Relaxed point defects in Th3CuAl5 (P-62m)

Each is one defect in a periodic cell, named by the atoms that it adds and removes. Nearby atoms may have rearranged, and its site needn't be the most stable one. Unless it was free, the lattice is the bulk crystal's, which may come from another functional.

One interstitial H atom (Al10Cu2HTh6), relaxed in r2SCAN with the lattice free:
19
Lattice="3.7723 6.5338 0 3.7723 -6.5338 0 0 0 -8.3966" pbc="T T T"
Th 5.034 -0.053 -8.36
Th 1.211 2.096 -8.36
Th 4.983 4.332 -8.36
H 3.742 6.481 -8.113
Al 3.742 -2.231 -6.265
Al 3.742 2.125 -6.265
Cu 3.742 6.481 -6.347
Al 2.414 -0.053 -6.228
Al 6.293 2.063 -6.228
Al 2.52 4.364 -6.228
Th 4.998 -0.053 -4.164
Th 1.228 2.126 -4.164
Th 5.001 4.302 -4.164
Al 3.742 -2.231 -2.062
Al 2.403 -0.053 -2.083
Al 3.742 2.125 -2.062
Al 6.298 2.054 -2.083
Al 2.526 4.374 -2.083
Cu 3.742 6.481 -2.083
